Relaxed crystal structures

TiSe2 (P63mc), relaxed in rev-vdW-DF2:
{"group": "P6_3mc", "cell": {"a": 3.519, "c": 12.263}, "sites": [["Ti", "2b", "1/3", "2/3", 0], ["Se", "2a", 0, 0, 0.1268], ["Se", "2b", "1/3", "2/3", 0.3742]]}

TiSeS (P21/m), relaxed in rev-vdW-DF2:
{"group": "P2_1/m", "cell": {"a": 5.982, "b": 3.454, "c": 5.893, "beta": 90.86}, "sites": [["Ti", "2e", 0.2577, 0.25, 0.996], ["S", "2e", 0.5877, 0.25, 0.2395], ["Se", "2e", 0.0865, 0.75, 0.2647]]}

TiSeS (P3m1), relaxed in rev-vdW-DF2:
{"group": "P3m1", "cell": {"a": 3.454, "c": 12.024}, "sites": [["Ti", "1b", "1/3", "2/3", 0], ["S", "1a", 0, 0, 0.1123], ["S", "1b", "1/3", "2/3", 0.3596], ["Ti", "1c", "2/3", "1/3", 0.4712], ["Se", "1a", 0, 0, 0.6064], ["Se", "1c", "2/3", "1/3", 0.8654]]}

TiSeS (P3m1), relaxed in rev-vdW-DF2:
{"group": "P3m1", "cell": {"a": 3.454, "c": 5.878}, "sites": [["Ti", "1a", 0, 0, 0], ["S", "1b", "1/3", "2/3", 0.2294], ["Se", "1c", "2/3", "1/3", 0.7243]]}

TiTeS (P3m1), relaxed in rev-vdW-DF2:
{"group": "P3m1", "cell": {"a": 3.57, "c": 12.756}, "sites": [["Ti", "1b", "1/3", "2/3", 0], ["S", "1a", 0, 0, 0.0962], ["S", "1b", "1/3", "2/3", 0.3311], ["Ti", "1c", "2/3", "1/3", 0.4271], ["Te", "1a", 0, 0, 0.5759], ["Te", "1c", "2/3", "1/3", 0.8514]]}

TiMoS (P4/nmm), relaxed in rev-vdW-DF2:
{"group": "P4/nmm", "origin": 2, "cell": {"a": 3.24, "c": 9.052}, "sites": [["Mo", "2c", 0.25, 0.25, 0.077], ["Ti", "2c", 0.25, 0.25, 0.7375], ["S", "2c", 0.25, 0.25, 0.3586]]}

TiO2 (Pmmn), relaxed in rev-vdW-DF2:
{"group": "Pmmn", "origin": 1, "cell": {"a": 3.025, "b": 3.725, "c": 6.056}, "sites": [["Ti", "2a", 0, 0, 0.1834], ["O", "2b", 0, 0.5, 0.0824], ["O", "2b", 0, 0.5, 0.6481]]}

TiTeSe (P3m1), relaxed in rev-vdW-DF2:
{"group": "P3m1", "cell": {"a": 3.619, "c": 13.084}, "sites": [["Ti", "1b", "1/3", "2/3", 0], ["Se", "1a", 0, 0, 0.11], ["Se", "1b", "1/3", "2/3", 0.3444], ["Ti", "1c", "2/3", "1/3", 0.4538], ["Te", "1a", 0, 0, 0.5957], ["Te", "1c", "2/3", "1/3", 0.8585]]}

TiTeS (P3m1), relaxed in r2SCAN+rVV10:
{"group": "P3m1", "cell": {"a": 3.596, "c": 12.832}, "sites": [["Ti", "1b", "1/3", "2/3", 0], ["S", "1a", 0, 0, 0.0939], ["S", "1b", "1/3", "2/3", 0.3323], ["Ti", "1c", "2/3", "1/3", 0.4261], ["Te", "1a", 0, 0, 0.5719], ["Te", "1c", "2/3", "1/3", 0.8543]]}
